Relaxed structures: amorphous Si82La10Ta8 oxide

A learned potential made each cell by melting and quenching, and set its density. DFT then relaxed only the atoms.

A cell of the glass (La2O52Si22Ta2), relaxed in r2SCAN:
78
Lattice="10.6821 0 0 0 10.6821 0 0 0 10.6821" pbc="T T T"
O 9.665 0.121 0.222
O 7.241 9.75 0.224
O 1.075 7.138 0.317
Si 2.677 7.314 0.317
Si 8.817 9.419 0.496
Si 6.306 0.339 0.715
O 8.126 4.319 0.735
O 2.939 8.885 0.658
Si 7.16 5.611 0.929
O 4.769 10.639 1.111
O 3.402 6.437 1.475
O 5.781 5.132 1.683
O 7.856 6.712 1.849
Si 3.451 9.964 1.763
O 6.992 0.866 2.147
O 8.955 9.033 2.068
O 2.311 0.368 2.21
Si 4.514 5.829 2.445
Si 8.749 7.614 2.846
O 1.952 2.86 3.039
O 10.261 7.045 2.969
O 6.491 9.134 3.063
O 3.856 9.194 3.137
O 3.878 4.583 3.281
Si 1.689 1.292 3.416
O 5.063 6.923 3.492
Si 7.114 10.587 3.461
O 0.097 1.113 3.627
O 1.384 5.45 3.683
Si 2.375 4.195 3.845
Si 5.168 8.498 3.783
La 6.273 3.153 4.043
O 8.549 10.533 4.186
Si 0.204 6.366 4.291
O 8.409 2.404 4.369
O 8.158 7.478 4.37
O 6.003 0.538 4.516
Si 9.429 1.196 4.557
O 7.148 5.045 4.562
O 2.498 0.963 4.785
O 9.743 5.564 5.113
Si 8.17 6.059 5.243
O 0.731 7.556 5.311
O 2.445 3.937 5.405
O 5.312 8.845 5.357
Si 5.674 10.339 5.922
O 4.902 3.161 6.003
O 9.972 1.141 6.108
Si 2.812 0.725 6.362
O 4.348 0.284 6.588
Si 3.449 3.545 6.618
O 7.782 6.203 6.819
O 1.921 10.114 6.813
O 6.838 10.626 6.936
Ta 1.076 8.376 6.962
O 2.75 2.142 7.188
O 2.745 7.452 7.182
O 10.115 9.445 7.235
Si 9.993 0.338 7.494
O 3.265 4.833 7.636
O 5.19 6.663 7.873
La 6.537 1.931 8.139
Si 3.604 6.382 8.057
O 5.704 4.109 8.316
Ta 6.713 5.581 8.317
O 8.764 0.92 8.519
O 0.424 7.36 8.45
O 0.395 0.831 8.678
O 8.184 4.116 8.749
O 3.255 6.738 9.611
Si 9.883 1.222 9.738
Si 10.536 7.048 9.942
O 9.992 5.521 10.025
Si 9.08 4.172 10.082
O 6.856 6.208 10.134
O 6.309 1.479 10.3
O 9.884 2.751 10.252
O 9.402 8.175 10.3

A cell of the glass (La4O53Si21Ta2), relaxed in r2SCAN:
80
Lattice="10.8277 0 0 0 10.8277 0 0 0 10.8277" pbc="T T T"
Si 5.654 8.593 0.096
O 0.205 1.84 0.341
Ta 1.625 3.424 0.496
La 5.019 1.05 0.692
O 2.918 2.12 0.72
O 10.802 4.816 0.718
O 7.309 3.29 0.985
O 5.552 7.852 1.52
O 2.522 4.693 1.627
O 9.717 7.269 1.95
Si 10.147 5.653 1.951
O 6.192 0.075 2.398
O 8.778 4.936 2.449
Si 7.886 3.587 2.508
O 0.998 3.046 2.6
La 10.548 1.08 2.713
O 0.246 9.471 2.734
O 8.701 2.311 3.007
Si 1.629 4.497 2.994
Si 9.765 8.543 2.961
O 8.485 9.58 2.973
O 0.476 5.633 3.133
Si 5.069 7.782 3.071
O 6.513 3.899 3.329
O 3.595 8.363 3.403
O 5.14 6.217 3.503
Si 6.954 10.029 3.496
O 6.182 8.652 3.892
O 1.47 0.559 4.268
O 2.461 4.54 4.341
Si 5.871 5.022 4.301
O 10.01 8.052 4.536
La 1.832 9.043 4.511
O 7.109 0.028 4.926
O 7.084 5.648 5.154
O 4.827 4.301 5.312
O 3.175 2.252 5.514
Si 3.288 3.876 5.547
Si 1.967 1.175 5.691
Si 9.438 8.476 6.017
O 9.312 10.078 6.138
O 0.754 2.082 6.319
O 7.983 7.845 6.3
O 2.347 10.663 6.517
Ta 7.803 0.453 6.639
Si 7.379 6.358 6.557
O 9.002 1.885 6.689
O 2.598 4.515 6.884
O 10.596 7.949 7.018
O 6.282 1.529 7.2
O 8.54 5.49 7.251
Si 10.426 2.254 7.408
O 6.033 6.446 7.417
O 4.014 8.182 7.769
O 4.372 3.263 8.05
O 10.292 3.722 8.049
Si 5.35 2.049 8.419
Si 3.236 4.372 8.375
Si 4.871 6.991 8.407
O 7.802 10.434 8.367
Si 9.417 5.017 8.509
O 10.762 1.182 8.606
Si 10.594 7.775 8.675
O 3.92 5.744 8.837
La 2.901 9.829 8.76
O 10.454 6.168 8.947
O 4.521 0.879 9.117
O 9.144 8.341 9.214
O 1.038 8.534 9.235
O 2.179 3.917 9.539
O 6.266 2.693 9.646
O 8.303 4.618 9.65
Si 8.355 9.65 9.699
O 5.602 7.474 9.768
O 8.717 2.107 9.893
Si 10.034 1.22 10.062
Si 7.669 3.263 10.249
O 9.462 10.59 10.498
O 7.11 9.369 10.7
O 4.465 9.685 10.805

A cell of the glass (La2O52Si22Ta2), relaxed in r2SCAN:
78
Lattice="10.6821 0 0 0 10.6821 0 0 0 10.6821" pbc="T T T"
O 2.961 8.489 0.038
Si 8.392 3.294 0.147
Si 5.567 4.478 0.401
Si 1.518 8.025 0.603
Si 2.934 3.025 0.716
Si 4.319 8.996 0.767
O 9.149 4.453 0.892
O 5.226 7.649 0.886
O 4.515 3.473 1.124
O 2.942 1.528 1.183
Si 8.975 0.59 1.338
O 8.281 2.065 1.311
O 1.934 4.04 1.475
O 1.635 6.671 1.513
O 6.11 5.435 1.632
O 1.001 9.211 1.554
O 7.856 10.15 1.749
Si 5.896 6.978 2.173
O 4.229 9.646 2.201
La 4.938 1.078 2.304
O 10.179 0.551 2.4
Si 1.803 5.334 2.399
O 7.385 7.592 2.418
Si 0.277 9.852 2.836
Si 8.126 8.961 2.856
La 8.513 4.237 3.101
O 9.717 8.781 3.099
O 0.544 5.069 3.406
O 3.12 5.382 3.365
O 5.028 7.051 3.563
O 6.866 2.612 3.851
O 1.264 10.268 4.026
O 3.705 0.951 4.117
O 7.442 9.529 4.194
O 1.635 2.815 4.41
Si 4.006 6.147 4.472
Si 0.583 4.025 4.718
O 7.714 5.874 4.743
O 9.771 3.52 4.795
Ta 2.111 1.09 4.995
Si 6.915 2.199 5.399
O 5.034 5.233 5.381
O 2.987 6.719 5.63
Si 8.065 10.012 5.6
O 7.861 0.923 5.711
O 9.637 9.703 5.794
O 5.482 1.771 5.957
O 1.147 4.844 5.987
Ta 6.764 5.314 6.121
O 0.638 0.938 6.303
O 7.306 3.536 6.33
O 3.078 1.2 6.678
O 7.335 9.063 6.678
Si 2.06 5.922 6.758
Si 10.467 10.483 6.967
Si 4.545 1.513 7.229
O 7.057 6.574 7.521
O 1.043 6.878 7.574
O 3.05 5.137 7.786
O 9.335 0.441 7.933
Si 7.647 8.061 7.907
O 0.61 9.404 7.854
O 5.101 0.212 8.05
O 4.576 2.926 8.072
O 9.221 7.841 8.274
Si 0.18 7.956 8.437
Si 3.76 4.118 8.819
O 6.735 8.785 9.046
Si 6.03 10.26 9.213
Si 8.773 0.997 9.292
O 7.19 0.682 9.453
O 8.973 2.6 9.485
O 2.726 3.389 9.822
O 4.794 5.018 9.752
O 0.545 7.783 10.008
O 9.52 0.264 10.536
O 5.103 10.119 10.533
O 6.835 3.657 10.551

A cell of the glass (La2O52Si22Ta2), relaxed in r2SCAN:
78
Lattice="10.6821 0 0 0 10.6821 0 0 0 10.6821" pbc="T T T"
Si 8.347 9.53 0.224
La 6.865 2.964 0.255
O 9.346 5.401 0.479
O 8.693 7.996 0.527
Si 2.758 9.428 0.496
O 4.155 10.285 0.504
O 6.824 9.851 0.763
O 9.489 10.477 0.882
O 4.863 2.484 1.061
O 1.503 10.184 1.2
O 3.09 8.059 1.334
Si 9.114 6.705 1.418
O 8.435 2.739 1.913
Si 0.068 10.465 1.892
O 10.521 6.939 2.2
O 2.546 1.943 2.374
Si 4.138 2.274 2.439
O 7.907 6.43 2.45
O 0.113 1.211 2.678
Si 3.368 7.786 2.936
O 10.487 9.383 3.041
O 4.779 0.981 3.195
O 3.929 6.318 3.331
Ta 9.399 2.997 3.432
O 4.172 3.62 3.35
Si 0.331 7.905 3.406
O 4.378 8.968 3.431
Si 1.381 1.972 3.46
O 0.625 3.381 3.647
O 1.915 7.904 3.646
O 6.156 5.149 3.92
Si 7.618 5.775 3.915
O 8.771 4.65 4.114
Si 4.557 4.996 4.072
Si 4.816 10.371 4.135
O 8.855 1.898 4.742
O 6.336 10.33 4.685
O 10.284 7.511 4.774
O 1.724 1.237 4.865
O 7.724 6.935 5.033
O 3.862 10.562 5.415
O 4.095 4.815 5.622
Si 8.948 7.808 5.616
O 8.509 9.356 5.615
Si 2.812 0.927 6.046
Si 7.103 10.004 6.046
O 3.571 2.292 6.433
O 7.347 4.392 6.567
La 8.934 2.866 6.917
O 0.445 3.289 6.887
Si 3.896 3.812 6.91
O 6.177 9.083 6.981
O 7.454 0.564 7.072
O 9.288 7.432 7.134
O 0.787 5.92 7.159
O 2.247 0.116 7.354
O 3.655 8.503 7.527
O 0.98 8.532 7.557
Si 1.098 4.43 7.775
O 5.671 6.729 7.757
Si 0.075 7.22 7.785
O 5.195 3.832 7.865
O 2.701 4.328 7.856
Si 5.196 8.251 7.94
Si 2.321 9.301 8.009
Ta 6.603 5.13 8.118
O 8.652 4.976 8.618
Si 7.482 0.56 8.714
O 8.13 1.97 9.075
O 0.424 4.396 9.293
O 10.433 6.9 9.341
O 8.281 9.941 9.316
O 5.989 0.553 9.424
O 5.402 8.685 9.495
Si 9.852 5.386 9.613
O 2.34 9.27 9.631
O 6.46 4.9 9.958
Si 5.548 10.003 10.428

A cell of the glass (La3O54Si21Ta3), relaxed in r2SCAN:
81
Lattice="10.8367 0 0 0 10.8367 0 0 0 10.8367" pbc="T T T"
Si 5.249 2.419 0.028
Si 1.759 6.948 0.23
Si 9.125 10.802 0.501
O 9.083 1.552 0.742
O 0.813 5.689 0.665
Si 1.256 4.125 1.002
O 8.611 4.275 1.05
Si 7.862 5.731 1.127
O 8.79 7.155 1.135
O 1.84 10.045 1.092
O 2.659 7.509 1.44
O 5.234 1.953 1.55
Si 9.304 2.919 1.642
O 0.035 3.285 1.65
O 9.2 9.791 1.779
O 2.432 4.254 2.057
O 6.837 5.785 2.307
Si 8.504 8.373 2.271
O 6.977 8.606 2.56
Ta 2.632 9.373 2.823
O 4.054 10.735 2.806
Si 5.02 1.227 2.996
O 8.757 2.488 3.085
O 1.02 8.004 3.36
La 2.416 5.964 3.478
O 6.512 0.935 3.6
O 9.229 7.81 3.626
O 3.698 8.107 3.713
O 4.315 2.348 3.948
O 4.546 5.125 3.988
La 5.982 7.123 3.958
O 1.672 10.409 4.108
Si 10.641 7.849 4.416
Ta 8.234 1.232 4.483
O 10.144 0.728 4.677
Si 4.442 3.721 4.797
O 0.062 6.425 5.212
Si 0.454 10.558 5.201
O 10.661 9.075 5.451
O 7.894 10.432 5.507
O 2.984 3.941 5.566
O 7.935 2.493 5.734
O 6.962 5.9 5.742
O 5.6 3.589 5.906
O 9.237 4.665 6.43
Ta 7.329 4.294 6.465
Si 10.513 5.618 6.639
O 1.064 0.108 6.655
O 5.779 9.506 6.762
O 0.949 4.649 6.931
Si 7.37 9.947 6.935
Si 2.545 4.565 6.994
O 3.181 6.058 7.182
O 3.559 10.752 7.517
O 8.143 8.755 7.676
Si 2.013 0.162 7.946
O 10.3 6.616 7.87
Si 4.677 9.661 7.945
O 7.384 0.397 7.972
O 3.939 8.271 8.23
O 3.123 3.749 8.258
O 6.971 4.376 8.328
O 1.758 1.599 8.613
Si 3.706 6.729 8.573
O 5.107 6.079 9.032
O 1.723 9.928 9.138
La 9.159 7.745 9.328
O 5.453 10.111 9.312
Si 2.585 2.727 9.39
Si 6.772 0.215 9.453
Si 6.204 5.052 9.585
O 2.629 6.541 9.758
O 6.426 1.638 10.082
O 3.836 2.076 10.164
O 1.604 3.457 10.414
O 7.333 5.942 10.385
O 7.859 10.302 10.43
O 10.416 10.409 10.431
O 5.577 3.996 10.629
O 0.662 8.091 10.581
Si 1.038 9.702 10.583

A cell of the glass (La2O52Si22Ta2), relaxed in r2SCAN:
78
Lattice="10.6821 0 0 0 10.6821 0 0 0 10.6821" pbc="T T T"
O 5.577 2.365 0.155
O 3.89 7.883 0.323
Si 2.004 2.961 0.657
O 3.501 3.607 0.718
Si 8.141 4.486 0.737
O 9.626 5.116 0.8
Si 7.399 7.435 0.83
O 0.453 8.861 0.824
O 7.206 5.814 1.057
O 4.037 10.218 1.308
O 2.012 1.473 1.367
O 1.21 4.147 1.401
O 6.153 8.307 1.397
Si 4.837 3.025 1.454
O 8.174 3.042 1.533
O 8.734 7.907 1.641
Si 4.544 8.65 1.599
Si 0.047 5.099 1.967
Si 10.285 8.118 1.991
Si 3.197 0.667 2.133
O 0.354 6.689 2.304
O 4.274 1.864 2.435
O 5.684 3.958 2.503
O 6.733 0.92 2.661
Si 7.964 1.923 2.746
O 9.27 0.945 3.102
O 4.026 8.281 3.066
O 10.165 4.356 3.273
O 10.312 9.108 3.328
O 2.892 0.172 3.618
O 7.652 2.895 4.025
Si 6.282 3.826 4.09
Si 9.594 10.378 4.093
La 5.276 0.809 4.457
Si 10.52 4.285 4.847
O 6.843 5.162 4.839
La 2.562 8.836 4.777
O 5.241 2.963 4.956
O 1.401 4.675 4.992
O 8.279 9.936 5.038
O 0.036 0.178 5.207
O 10.335 2.778 5.408
O 9.517 5.291 5.595
O 3.863 5.626 5.87
O 1.693 7.125 5.92
Si 2.204 5.614 6.045
Si 10.337 1.419 6.234
O 3.909 10.196 6.29
Ta 7.818 5.346 6.536
Si 7.948 10.357 6.619
O 8.831 1.031 6.781
O 6.325 10.555 6.776
O 8.305 3.758 7.389
O 6.085 5.522 7.366
O 0.653 1.496 7.504
O 2.28 4.88 7.513
O 8.493 6.767 7.62
Si 4.838 10.332 7.599
Ta 4.226 5.164 7.731
O 8.31 9.313 7.767
O 4.646 0.932 8.586
O 4.672 3.523 8.611
O 4.648 9.067 8.605
O 6.948 1.989 8.709
Si 8.663 8 8.653
Si 8.207 2.986 8.822
O 3.851 6.654 8.796
Si 0.358 1.585 9.109
O 10.187 8.25 9.149
Si 5.424 2.218 9.214
O 9.553 2.224 9.274
O 2.085 8.71 9.334
Si 3.604 8.119 9.444
O 0.412 0.062 9.674
O 1.393 2.587 9.871
O 7.822 4.143 9.878
O 7.685 7.793 9.935
Si 0.626 9.147 9.905
